Relaxed structures from a DFT study of C on N's site next to Si on Al's site in AlN (P63mc)

They can include metastable forms and reference structures, such as a clean host or a free molecule. Learned potentials proposed many of the starting structures, and made any amorphous part.

A periodic cell (Al149CN149Si, charge +2, net moment 2 μB), relaxed in DD-r2SCAN (23.6% exact exchange):
300
Lattice="15.468 0 0 -7.734 13.3956 0 0 0 14.8518" pbc="T T T"
Al 0 1.783 0
Al 3.091 1.783 0.001
Al 6.183 1.786 0.002
Al 9.279 1.791 0.004
Al 12.376 1.786 0.002
Al -1.548 4.461 0.004
Al 1.545 4.457 0.006
Al 4.639 4.461 0.004
Al 7.732 4.467 0.001
Al 10.827 4.467 0.001
Al -3.096 7.143 0.005
Al -0.001 7.134 0.01
Al 3.092 7.134 0.01
Al 6.187 7.143 0.005
Al 9.279 7.145 0.001
Al -4.642 9.823 0.002
Al -1.55 9.82 0.007
Al 1.545 9.817 0.024
Al 4.641 9.82 0.007
Al 7.733 9.823 0.002
Al -6.189 12.501 0
Al -3.098 12.503 0.003
Al 0 12.499 0.007
Al 3.091 12.499 0.007
Al 6.189 12.503 0.003
N -0.002 1.785 1.89
N 3.093 1.785 1.89
N 6.185 1.786 1.89
N 9.279 1.788 1.891
N 12.373 1.786 1.89
N -1.547 4.466 1.892
N 1.545 4.464 1.895
N 4.638 4.466 1.892
N 7.732 4.467 1.89
N 10.827 4.467 1.89
N -3.093 7.146 1.894
N 0 7.145 1.896
N 3.091 7.145 1.896
N 6.184 7.146 1.894
N 9.279 7.146 1.891
N -4.64 9.823 1.892
N -1.546 9.822 1.895
N 1.545 9.826 1.91
N 4.636 9.822 1.895
N 7.731 9.823 1.892
N -6.189 12.501 1.89
N -3.093 12.501 1.892
N 0.003 12.5 1.9
N 3.088 12.5 1.9
N 6.184 12.501 1.892
Al 1.545 0.892 2.474
Al 4.637 0.894 2.474
Al 7.731 0.901 2.47
Al 10.828 0.901 2.47
Al 13.922 0.894 2.474
Al -0.002 3.57 2.476
Al 3.092 3.57 2.476
Al 6.186 3.575 2.474
Al 9.279 3.579 2.473
Al 12.373 3.575 2.474
Al -1.55 6.249 2.478
Al 1.545 6.247 2.48
Al 4.641 6.249 2.478
Al 7.734 6.253 2.474
Al 10.825 6.253 2.474
Al -3.098 8.929 2.478
Al -0.007 8.925 2.48
Al 3.098 8.925 2.48
Al 6.189 8.929 2.478
Al 9.279 8.93 2.475
Al -4.644 11.609 2.475
Al -1.553 11.608 2.474
Al 1.545 11.612 2.489
Al 4.644 11.608 2.474
Al 7.735 11.609 2.475
N 1.545 0.893 4.365
N 4.639 0.894 4.366
N 7.731 0.904 4.363
N 10.828 0.904 4.363
N 13.92 0.894 4.366
N -0.001 3.572 4.367
N 3.092 3.572 4.367
N 6.185 3.578 4.365
N 9.279 3.579 4.364
N 12.374 3.578 4.365
N -1.546 6.254 4.371
N 1.545 6.252 4.375
N 4.637 6.254 4.371
N 7.732 6.256 4.366
N 10.827 6.256 4.366
N -3.092 8.933 4.372
N -0.003 8.929 4.376
N 3.094 8.929 4.376
N 6.183 8.933 4.372
N 9.279 8.933 4.367
N -4.642 11.609 4.367
N -1.552 11.608 4.37
N 1.545 11.616 4.402
N 4.643 11.608 4.37
N 7.733 11.609 4.367
Al 0.001 1.787 4.947
Al 3.09 1.787 4.947
Al 6.179 1.797 4.943
Al 9.279 1.8 4.941
Al 12.38 1.797 4.943
Al -1.546 4.466 4.947
Al 1.545 4.461 4.948
Al 4.637 4.466 4.947
Al 7.732 4.472 4.946
Al 10.827 4.472 4.946
Al -3.096 7.145 4.949
Al 6.187 7.145 4.949
Al 9.279 7.147 4.948
Al -4.643 9.824 4.949
Al 1.545 9.809 4.918
Al 7.734 9.824 4.949
Al -6.189 12.504 4.947
Al -3.103 12.506 4.946
Al -0.024 12.523 4.92
Al 3.115 12.523 4.92
Al 6.194 12.506 4.946
Al -0.002 7.138 4.953
Al 3.093 7.138 4.953
Al -1.552 9.822 4.952
Al 4.643 9.822 4.952
N -0.001 1.785 6.84
N 3.092 1.785 6.84
N 6.181 1.795 6.838
N 9.279 1.796 6.836
N 12.377 1.795 6.837
N -1.544 4.47 6.84
N 1.545 4.464 6.841
N 4.635 4.47 6.84
N 7.731 4.472 6.839
N 10.828 4.472 6.839
N -3.091 7.148 6.843
N 6.182 7.148 6.843
N 9.279 7.148 6.84
N -4.637 9.824 6.844
N 1.545 9.829 6.841
N 7.728 9.824 6.844
N -6.188 12.502 6.84
N -3.094 12.504 6.842
N -0.014 12.523 6.835
N 3.105 12.523 6.835
N 6.185 12.504 6.842
N 0.004 7.151 6.855
N 3.087 7.151 6.855
N -1.534 9.823 6.859
N 4.625 9.824 6.859
Al 1.546 11.637 7.191
Al 1.545 0.893 7.421
Al 4.636 0.898 7.419
Al 7.729 0.925 7.409
Al 10.83 0.925 7.409
Al 13.923 0.898 7.419
Al -0.001 3.57 7.422
Al 3.092 3.57 7.422
Al 6.184 3.584 7.418
Al 9.279 3.589 7.419
Al 12.375 3.584 7.418
Al 1.545 6.239 7.425
Al -1.551 6.25 7.421
Al 4.642 6.25 7.421
Al 7.733 6.257 7.422
Al 10.825 6.257 7.422
Al -3.096 8.928 7.424
Al 0.004 8.926 7.411
Al 3.087 8.926 7.411
Al 6.187 8.929 7.424
Al 9.279 8.931 7.422
Al -4.645 11.609 7.419
Al -1.558 11.612 7.411
Al 4.649 11.613 7.411
Al 7.736 11.609 7.419
N 1.545 0.889 9.314
N 4.645 0.892 9.314
N 7.731 0.924 9.305
N 10.827 0.924 9.305
N 13.914 0.892 9.314
N -0.004 3.568 9.315
N 3.095 3.568 9.315
N 6.185 3.586 9.311
N 9.279 3.586 9.312
N 12.374 3.586 9.311
N 1.545 6.236 9.32
N -1.544 6.259 9.315
N 4.635 6.259 9.315
N 7.73 6.261 9.314
N 10.829 6.261 9.314
N -3.069 8.935 9.318
N 6.16 8.935 9.318
N 9.279 8.933 9.315
N -4.639 11.606 9.312
N -1.536 11.608 9.309
N 4.627 11.608 9.309
N 7.73 11.606 9.312
N 0.082 8.932 9.357
N 3.009 8.932 9.357
C 1.546 11.426 9.372
Al 0.001 1.783 9.899
Al 3.09 1.783 9.899
Al 6.169 1.816 9.899
Al 9.279 1.818 9.903
Al 12.389 1.816 9.899
Al 1.545 4.443 9.903
Al -1.546 4.465 9.9
Al 4.637 4.465 9.9
Al 7.732 4.478 9.899
Al 10.827 4.478 9.899
Al -3.095 7.144 9.904
Al 0.002 7.09 9.919
Al 3.089 7.09 9.919
Al 6.186 7.144 9.904
Al 9.279 7.148 9.9
Al -4.639 9.821 9.899
Al -1.545 9.829 9.917
Al 4.636 9.829 9.917
Al 7.73 9.821 9.899
Al -6.189 12.501 9.899
Al -3.116 12.509 9.901
Al 6.207 12.509 9.901
Al -0.117 12.607 9.931
Al 3.208 12.607 9.93
Si 1.545 9.667 9.961
N 1.545 9.779 11.714
N -0.003 1.78 11.789
N 3.094 1.78 11.789
N 6.19 1.782 11.787
N 9.279 1.788 11.789
N 12.369 1.782 11.787
N -1.548 4.461 11.789
N 1.545 4.456 11.792
N 4.639 4.461 11.789
N 7.732 4.467 11.789
N 10.827 4.467 11.789
N -3.091 7.144 11.792
N 0 7.131 11.796
N 3.091 7.131 11.796
N 6.182 7.144 11.792
N 9.279 7.145 11.79
N -4.637 9.822 11.788
N -1.537 9.819 11.793
N 4.627 9.819 11.793
N 7.728 9.822 11.788
N -6.189 12.498 11.788
N -3.087 12.497 11.787
N 0.006 12.498 11.78
N 3.085 12.498 11.78
N 6.178 12.497 11.786
Al 1.545 0.89 12.376
Al 4.638 0.892 12.378
Al 7.736 0.912 12.39
Al 10.823 0.912 12.39
Al 13.921 0.892 12.378
Al -0.003 3.564 12.379
Al 3.094 3.564 12.379
Al 6.187 3.574 12.379
Al 9.279 3.583 12.378
Al 12.372 3.574 12.379
Al -1.556 6.239 12.386
Al 1.545 6.23 12.392
Al 4.647 6.239 12.386
Al 7.734 6.253 12.378
Al 10.825 6.253 12.378
Al -3.101 8.924 12.381
Al -0.028 8.896 12.397
Al 3.119 8.897 12.396
Al 6.192 8.924 12.381
Al 9.279 8.93 12.376
Al -4.644 11.606 12.378
Al -1.559 11.601 12.39
Al 1.545 11.605 12.37
Al 4.65 11.601 12.39
Al 7.735 11.606 12.378
N 1.545 11.591 14.246
N 1.545 0.89 14.265
N 4.641 0.89 14.265
N 7.735 0.885 14.269
N 10.823 0.885 14.269
N 13.918 0.89 14.265
N -0.002 3.569 14.268
N 3.093 3.569 14.268
N 6.187 3.57 14.266
N 9.279 3.571 14.266
N 12.372 3.57 14.266
N 1.545 6.247 14.274
N -1.547 6.25 14.271
N 4.638 6.25 14.271
N 7.732 6.252 14.267
N 10.827 6.252 14.267
N -3.09 8.931 14.267
N 0.007 8.93 14.267
N 3.084 8.93 14.267
N 6.181 8.931 14.267
N 9.279 8.932 14.265
N -4.639 11.608 14.265
N -1.543 11.607 14.269
N 4.634 11.607 14.269
N 7.73 11.608 14.265

A periodic cell (Al149CN149Si, charge +1, net moment 1 μB), relaxed in DD-r2SCAN (23.6% exact exchange):
300
Lattice="15.468 0 0 -7.734 13.3956 0 0 0 14.8518" pbc="T T T"
Al 0 1.785 0
Al 3.093 1.785 0
Al -1.548 4.463 0.003
Al 1.546 4.461 0.005
Al 4.64 4.463 0.003
Al 7.734 4.464 -0.001
Al 10.827 4.464 -0.001
Al -3.095 7.143 0.003
Al 0 7.14 0.006
Al 3.092 7.14 0.006
Al 6.188 7.143 0.003
Al 9.28 7.144 0
Al -4.641 9.822 0.001
Al -1.548 9.822 0.002
Al 1.546 9.822 0.012
Al 4.641 9.822 0.003
Al 7.734 9.822 0.001
Al -6.188 12.502 0
Al -3.096 12.502 0.001
Al 6.189 12.502 0.001
N -0.001 1.786 1.89
N 3.093 1.786 1.89
N 6.187 1.787 1.888
N 9.28 1.787 1.887
N 12.374 1.787 1.889
N -1.547 4.467 1.893
N 1.546 4.467 1.895
N 4.639 4.467 1.893
N 7.733 4.466 1.89
N 10.827 4.466 1.89
N -3.093 7.145 1.894
N 0 7.148 1.895
N 3.092 7.148 1.895
N 6.185 7.145 1.894
N 9.28 7.145 1.891
N -4.64 9.822 1.892
N -1.545 9.822 1.892
N 1.546 9.826 1.9
N 4.637 9.822 1.892
N 7.732 9.822 1.892
N -6.188 12.502 1.89
N -3.093 12.502 1.891
N 0.002 12.501 1.889
N 3.09 12.501 1.889
N 6.185 12.502 1.891
Al 1.546 0.893 2.474
Al 4.639 0.894 2.473
Al 7.733 0.897 2.469
Al 10.827 0.897 2.469
Al 13.921 0.894 2.473
Al -0.001 3.572 2.476
Al 3.093 3.572 2.476
Al 6.187 3.574 2.474
Al 9.28 3.574 2.473
Al 12.374 3.574 2.474
Al -1.548 6.252 2.478
Al 1.546 6.251 2.48
Al 4.64 6.252 2.478
Al 7.734 6.252 2.475
Al 10.826 6.252 2.475
Al -3.095 8.93 2.478
Al -0.003 8.93 2.481
Al 3.095 8.93 2.481
Al 6.187 8.93 2.478
Al 9.28 8.93 2.476
Al -4.642 11.609 2.474
Al -1.549 11.609 2.473
Al 1.546 11.614 2.48
Al 4.641 11.609 2.473
Al 7.734 11.609 2.474
N 1.546 0.894 4.365
N 4.639 0.895 4.364
N 7.732 0.899 4.362
N 10.828 0.899 4.362
N 13.921 0.895 4.364
N 0 3.574 4.367
N 3.093 3.574 4.367
N 6.185 3.576 4.365
N 9.28 3.575 4.364
N 12.375 3.576 4.365
N -1.544 6.256 4.371
N 1.546 6.255 4.375
N 4.637 6.256 4.371
N 7.732 6.254 4.367
N 10.828 6.254 4.367
N -3.091 8.933 4.372
N 0.001 8.934 4.376
N 3.091 8.934 4.376
N 6.183 8.933 4.372
N 9.28 8.931 4.368
N -4.642 11.609 4.365
N -1.549 11.609 4.368
N 1.546 11.618 4.38
N 4.641 11.609 4.368
N 7.734 11.609 4.365
Al 0.001 1.787 4.948
Al 3.091 1.787 4.948
Al 6.182 1.792 4.945
Al 9.28 1.792 4.945
Al 12.378 1.792 4.946
Al -1.546 4.467 4.949
Al 1.546 4.465 4.95
Al 4.638 4.467 4.949
Al 7.733 4.468 4.948
Al 10.827 4.468 4.948
Al 9.28 7.145 4.95
Al 1.546 9.827 4.938
Al -6.188 12.504 4.947
Al -3.1 12.506 4.945
Al -0.013 12.515 4.935
Al 3.104 12.515 4.936
Al 6.192 12.506 4.945
Al -3.095 7.145 4.951
Al 0 7.145 4.956
Al 3.093 7.145 4.956
Al 6.187 7.145 4.951
Al -4.642 9.824 4.95
Al -1.549 9.825 4.955
Al 4.641 9.825 4.955
Al 7.734 9.824 4.951
N 0.001 1.788 6.839
N 3.091 1.788 6.839
N 6.181 1.793 6.837
N 9.28 1.789 6.839
N 12.379 1.792 6.838
N -1.544 4.471 6.842
N 1.546 4.468 6.842
N 4.636 4.471 6.842
N 7.732 4.467 6.84
N 10.828 4.467 6.84
N -3.092 7.146 6.843
N 6.185 7.146 6.843
N 9.28 7.145 6.842
N -4.638 9.823 6.844
N 7.73 9.823 6.844
N -6.188 12.504 6.838
N -3.099 12.505 6.836
N -0.013 12.517 6.838
N 3.104 12.517 6.839
N 6.191 12.505 6.836
N 0.004 7.157 6.856
N 3.088 7.157 6.856
N -1.537 9.823 6.858
N 1.546 9.844 6.852
N 4.629 9.823 6.858
Al 1.545 11.648 7.322
Al 1.546 0.894 7.423
Al 4.635 0.897 7.422
Al 7.727 0.913 7.421
Al 10.833 0.913 7.421
Al 13.925 0.897 7.422
Al 0 3.572 7.424
Al 3.092 3.572 7.424
Al 6.184 3.579 7.422
Al 9.28 3.578 7.423
Al 12.376 3.578 7.422
Al 1.546 6.246 7.428
Al -1.548 6.254 7.424
Al 4.64 6.254 7.424
Al 7.734 6.252 7.424
Al 10.826 6.252 7.424
Al -3.095 8.929 7.426
Al 0.009 8.938 7.424
Al 3.083 8.938 7.424
Al 6.187 8.929 7.426
Al 9.28 8.93 7.425
Al -4.645 11.611 7.423
Al -1.563 11.614 7.422
Al 4.655 11.614 7.422
Al 7.737 11.611 7.423
N 1.546 0.892 9.316
N 4.636 0.894 9.314
N 7.723 0.901 9.31
N 10.837 0.901 9.31
N 13.924 0.894 9.315
N -0.001 3.572 9.316
N 3.094 3.572 9.316
N 6.184 3.578 9.314
N 9.28 3.57 9.315
N 12.377 3.578 9.314
N 1.546 6.239 9.321
N -1.541 6.259 9.318
N 4.633 6.259 9.318
N 7.731 6.252 9.316
N 10.829 6.252 9.316
N -3.074 8.928 9.319
N 6.166 8.928 9.319
N 9.28 8.928 9.316
N -4.649 11.606 9.314
N -1.588 11.606 9.308
N 4.681 11.606 9.309
N 7.741 11.606 9.314
N 0.084 8.939 9.36
N 3.008 8.939 9.36
C 1.547 11.492 9.414
Al 0.002 1.786 9.901
Al 3.091 1.786 9.901
Al 6.177 1.796 9.899
Al 9.28 1.783 9.898
Al 12.383 1.796 9.899
Al -1.546 4.465 9.901
Al 1.546 4.451 9.904
Al 4.638 4.465 9.901
Al 7.734 4.465 9.9
Al 10.826 4.465 9.9
Al -3.095 7.141 9.905
Al 0.007 7.11 9.917
Al 3.086 7.11 9.917
Al 6.187 7.141 9.905
Al 9.28 7.142 9.901
Al -4.639 9.821 9.899
Al -1.546 9.836 9.909
Si 1.546 9.752 9.943
Al 4.638 9.836 9.909
Al 7.731 9.821 9.899
Al -6.188 12.501 9.901
Al -3.12 12.507 9.901
Al -0.079 12.522 9.887
Al 3.171 12.522 9.889
Al 6.212 12.507 9.901
N 1.546 9.787 11.715
N 0 1.784 11.791
N 3.093 1.784 11.791
N 6.186 1.784 11.789
N 9.28 1.782 11.787
N 12.375 1.784 11.789
N -1.547 4.463 11.791
N 1.546 4.46 11.794
N 4.639 4.463 11.791
N 7.733 4.463 11.791
N 10.827 4.463 11.791
N -3.092 7.142 11.794
N 0 7.134 11.797
N 3.092 7.134 11.797
N 6.185 7.142 11.794
N 9.28 7.143 11.792
N -4.639 9.821 11.789
N -1.541 9.82 11.791
N 4.633 9.82 11.791
N 7.731 9.821 11.789
N -6.188 12.5 11.792
N -3.096 12.5 11.791
N -0.006 12.497 11.781
N 3.099 12.498 11.782
N 6.189 12.5 11.792
Al 1.547 11.616 12.349
Al 1.546 0.891 12.377
Al 4.638 0.892 12.377
Al 7.733 0.897 12.373
Al 10.828 0.897 12.374
Al 13.923 0.892 12.377
Al -0.002 3.567 12.379
Al 3.094 3.567 12.379
Al 6.187 3.571 12.377
Al 9.28 3.571 12.374
Al 12.373 3.571 12.377
Al -1.553 6.242 12.384
Al 1.546 6.237 12.389
Al 4.646 6.242 12.384
Al 7.735 6.249 12.378
Al 10.825 6.249 12.378
Al -3.099 8.926 12.378
Al -0.021 8.908 12.384
Al 3.113 8.908 12.384
Al 6.191 8.926 12.378
Al 9.28 8.928 12.375
Al -4.644 11.607 12.379
Al -1.556 11.607 12.381
Al 4.649 11.607 12.381
Al 7.736 11.607 12.379
N 1.546 11.595 14.239
N 1.546 0.892 14.267
N 4.64 0.891 14.267
N 7.734 0.887 14.263
N 10.826 0.888 14.263
N 13.92 0.891 14.267
N -0.001 3.571 14.269
N 3.093 3.571 14.269
N 6.186 3.571 14.267
N 9.28 3.57 14.265
N 12.374 3.571 14.267
N 1.546 6.249 14.274
N -1.546 6.251 14.271
N 4.639 6.251 14.271
N 7.733 6.251 14.268
N 10.828 6.251 14.268
N -3.091 8.929 14.267
N 0.007 8.931 14.261
N 3.085 8.931 14.261
N 6.184 8.929 14.267
N 9.28 8.93 14.266
N -4.641 11.607 14.268
N -1.547 11.607 14.266
N 4.639 11.607 14.267
N 7.733 11.607 14.268
Al 6.186 1.785 14.85
Al 9.28 1.786 14.848
Al 0.001 12.499 14.846
Al 3.092 12.499 14.846
Al 12.374 1.785 14.85

A periodic cell (Al149CN149Si), relaxed in DD-r2SCAN (23.6% exact exchange):
300
Lattice="15.468 0 0 -7.734 13.3956 0 0 0 14.8518" pbc="T T T"
Al -0.001 1.785 0.001
Al 3.092 1.785 0.001
Al 6.185 1.787 0
Al 9.279 1.789 -0.001
Al 12.373 1.787 0
Al -1.548 4.465 0.003
Al 1.545 4.463 0.004
Al 4.639 4.465 0.003
Al 7.733 4.466 0
Al 10.826 4.466 0
Al -3.096 7.144 0.001
Al 0 7.143 -0.001
Al 3.091 7.143 -0.001
Al 6.186 7.144 0.002
Al 9.279 7.145 0.001
Al -4.641 9.823 0
Al 7.732 9.823 0.001
Al -6.189 12.502 0.001
Al -3.097 12.503 0.001
Al 6.188 12.503 0.001
N -0.001 1.787 1.892
N 3.092 1.787 1.892
N 6.184 1.787 1.89
N 9.279 1.789 1.888
N 12.375 1.787 1.89
N -1.548 4.466 1.893
N 1.545 4.466 1.894
N 4.639 4.466 1.893
N 7.732 4.466 1.891
N 10.826 4.466 1.891
N -3.094 7.145 1.893
N -0.001 7.144 1.888
N 3.092 7.144 1.888
N 6.185 7.145 1.893
N 9.279 7.145 1.892
N -4.641 9.822 1.892
N -1.548 9.821 1.885
N 1.546 9.823 1.884
N 4.639 9.821 1.885
N 7.732 9.822 1.892
N -6.189 12.502 1.892
N -3.096 12.503 1.891
N 0 12.501 1.874
N 3.091 12.501 1.874
N 6.187 12.503 1.891
Al 1.545 0.893 2.476
Al 4.639 0.893 2.475
Al 7.733 0.892 2.466
Al 10.826 0.892 2.466
Al 13.919 0.893 2.475
Al -0.002 3.572 2.477
Al 3.093 3.572 2.477
Al 6.186 3.572 2.476
Al 9.279 3.572 2.476
Al 12.372 3.572 2.476
Al -1.548 6.252 2.477
Al 1.545 6.252 2.477
Al 4.639 6.252 2.477
Al 7.733 6.251 2.476
Al 10.826 6.251 2.476
Al -3.094 8.931 2.477
Al -0.003 8.93 2.471
Al 3.094 8.93 2.471
Al 6.184 8.931 2.477
Al 9.279 8.931 2.477
Al -4.641 11.609 2.476
Al -1.546 11.609 2.467
Al 1.546 11.613 2.465
Al 4.637 11.609 2.467
Al 7.732 11.609 2.476
N 1.546 11.612 4.35
N 1.545 0.893 4.367
N 4.639 0.893 4.365
N 7.733 0.895 4.356
N 10.826 0.895 4.356
N 13.92 0.893 4.365
N -0.001 3.573 4.368
N 3.092 3.573 4.368
N 6.186 3.573 4.367
N 9.279 3.573 4.366
N 12.373 3.573 4.367
N -1.546 6.253 4.37
N 1.545 6.254 4.37
N 4.637 6.253 4.37
N 7.732 6.252 4.368
N 10.827 6.252 4.368
N -3.092 8.932 4.37
N -0.005 8.929 4.358
N 3.096 8.929 4.358
N 6.183 8.932 4.37
N 9.279 8.931 4.369
N -4.642 11.609 4.367
N -1.548 11.607 4.359
N 4.639 11.607 4.359
N 7.733 11.609 4.367
Al 6.188 1.785 4.949
Al 9.279 1.784 4.948
Al 12.371 1.785 4.949
Al 1.546 9.825 4.927
Al -3.093 12.502 4.949
Al -0.001 12.504 4.942
Al 3.092 12.504 4.942
Al 6.184 12.502 4.949
Al -0.002 1.785 4.951
Al 3.093 1.785 4.951
Al -1.548 4.465 4.952
Al 1.545 4.465 4.95
Al 4.639 4.465 4.951
Al 7.733 4.465 4.951
Al 10.826 4.465 4.951
Al -3.095 7.145 4.952
Al -0.001 7.148 4.953
Al 3.092 7.148 4.953
Al 6.186 7.145 4.952
Al 9.279 7.145 4.952
Al -4.641 9.824 4.953
Al -1.544 9.826 4.953
Al 4.635 9.826 4.953
Al 7.732 9.824 4.953
Al -6.189 12.502 4.951
N -0.001 1.786 6.841
N 3.092 1.786 6.841
N 6.186 1.787 6.84
N 9.279 1.785 6.839
N 12.373 1.787 6.84
N -1.547 4.468 6.843
N 1.545 4.466 6.842
N 4.638 4.468 6.843
N 7.733 4.466 6.842
N 10.826 4.466 6.843
N -3.094 7.146 6.844
N 6.185 7.146 6.844
N 9.279 7.145 6.843
N -4.639 9.822 6.845
N 1.545 9.813 6.799
N 7.729 9.822 6.845
N -6.189 12.502 6.841
N -3.095 12.502 6.839
N -0.006 12.507 6.821
N 3.097 12.507 6.821
N 6.186 12.502 6.839
N 0 7.151 6.852
N 3.091 7.151 6.852
N -1.537 9.822 6.854
N 4.628 9.822 6.854
Al 1.545 0.892 7.426
Al 4.64 0.893 7.425
Al 7.733 0.887 7.427
Al 10.825 0.887 7.427
Al 13.918 0.893 7.425
Al -0.002 3.571 7.425
Al 3.093 3.571 7.425
Al 6.186 3.572 7.425
Al 9.279 3.569 7.426
Al 12.373 3.572 7.425
Al 1.545 6.249 7.426
Al -1.548 6.254 7.425
Al 4.639 6.254 7.425
Al 7.732 6.251 7.426
Al 10.826 6.251 7.426
Al -3.089 8.932 7.427
Al 0.021 8.942 7.417
Al 3.07 8.942 7.417
Al 6.18 8.932 7.427
Al 9.279 8.931 7.426
Al -4.64 11.611 7.426
Al -1.542 11.618 7.43
Al 1.545 11.6 7.427
Al 4.633 11.618 7.43
Al 7.731 11.611 7.426
N 1.545 0.893 9.317
N 4.635 0.896 9.317
N 7.723 0.899 9.318
N 10.836 0.899 9.318
N 13.924 0.896 9.317
N -0.002 3.573 9.317
N 3.092 3.573 9.317
N 6.182 3.578 9.317
N 9.279 3.571 9.318
N 12.377 3.578 9.317
N 1.545 6.241 9.318
N -1.54 6.262 9.318
N 4.631 6.262 9.318
N 7.73 6.254 9.318
N 10.829 6.254 9.318
N -3.073 8.931 9.32
N 6.164 8.931 9.32
N 9.279 8.93 9.318
N -4.647 11.609 9.316
N -1.576 11.615 9.318
N 4.667 11.615 9.318
N 7.738 11.609 9.316
N 0.085 8.946 9.354
N 3.006 8.946 9.354
C 1.545 11.515 9.366
Al -0.001 1.786 9.901
Al 3.092 1.786 9.901
Al 6.184 1.789 9.9
Al 9.279 1.777 9.899
Al 12.375 1.789 9.9
Al -1.547 4.467 9.901
Al 1.545 4.456 9.903
Al 4.638 4.467 9.901
Al 7.733 4.464 9.9
Al 10.826 4.464 9.9
Al -3.092 7.145 9.903
Al 0.011 7.128 9.911
Al 3.08 7.128 9.911
Al 6.183 7.145 9.903
Al 9.279 7.144 9.901
Al -4.636 9.824 9.899
Al -1.534 9.844 9.904
Si 1.545 9.831 9.913
Al 4.625 9.844 9.903
Al 7.727 9.824 9.899
Al -6.188 12.502 9.901
Al -3.106 12.506 9.903
Al -0.014 12.497 9.912
Al 3.105 12.497 9.912
Al 6.197 12.506 9.902
N 1.546 9.783 11.712
N 0 1.787 11.793
N 3.091 1.787 11.793
N 6.181 1.791 11.793
N 9.279 1.786 11.793
N 12.378 1.791 11.793
N -1.547 4.466 11.792
N 1.545 4.462 11.793
N 4.638 4.466 11.792
N 7.732 4.467 11.792
N 10.827 4.466 11.792
N -3.094 7.144 11.793
N -0.001 7.135 11.795
N 3.092 7.135 11.794
N 6.185 7.144 11.793
N 9.279 7.144 11.792
N -4.64 9.823 11.79
N -1.543 9.823 11.79
N 4.634 9.823 11.79
N 7.731 9.823 11.79
N -6.188 12.502 11.793
N -3.103 12.504 11.795
N -0.026 12.514 11.816
N 3.117 12.514 11.816
N 6.194 12.504 11.795
Al 1.545 11.621 12.312
Al 1.545 0.892 12.377
Al 4.638 0.894 12.377
Al 7.728 0.899 12.38
Al 10.83 0.899 12.379
Al 13.921 0.894 12.377
Al -0.002 3.57 12.378
Al 3.093 3.57 12.378
Al 6.185 3.573 12.377
Al 9.279 3.572 12.374
Al 12.374 3.573 12.376
Al -1.552 6.247 12.38
Al 1.545 6.242 12.383
Al 4.643 6.247 12.38
Al 7.733 6.251 12.377
Al 10.826 6.251 12.377
Al -3.095 8.93 12.374
Al -0.011 8.916 12.372
Al 3.102 8.916 12.372
Al 6.186 8.93 12.374
Al 9.279 8.93 12.375
Al -4.644 11.609 12.378
Al -1.557 11.614 12.382
Al 4.648 11.614 12.382
Al 7.735 11.609 12.378
N 1.546 11.596 14.227
N 1.545 0.893 14.269
N 4.638 0.893 14.268
N 7.733 0.898 14.27
N 10.826 0.898 14.27
N 13.92 0.893 14.268
N -0.001 3.572 14.269
N 3.092 3.572 14.269
N 6.185 3.574 14.268
N 9.279 3.575 14.266
N 12.374 3.574 14.268
N 1.546 6.249 14.269
N -1.548 6.252 14.269
N 4.639 6.252 14.269
N 7.732 6.252 14.268
N 10.826 6.252 14.268
N -3.094 8.929 14.265
N 0.004 8.931 14.255
N 3.087 8.931 14.255
N 6.185 8.929 14.265
N 9.279 8.93 14.267
N -4.643 11.608 14.269
N -1.555 11.606 14.27
N 4.646 11.606 14.27
N 7.734 11.608 14.269
Al -1.549 9.823 14.848
Al 1.546 9.827 14.848
Al 4.64 9.823 14.848
Al 0.002 12.499 14.83
Al 3.089 12.499 14.83
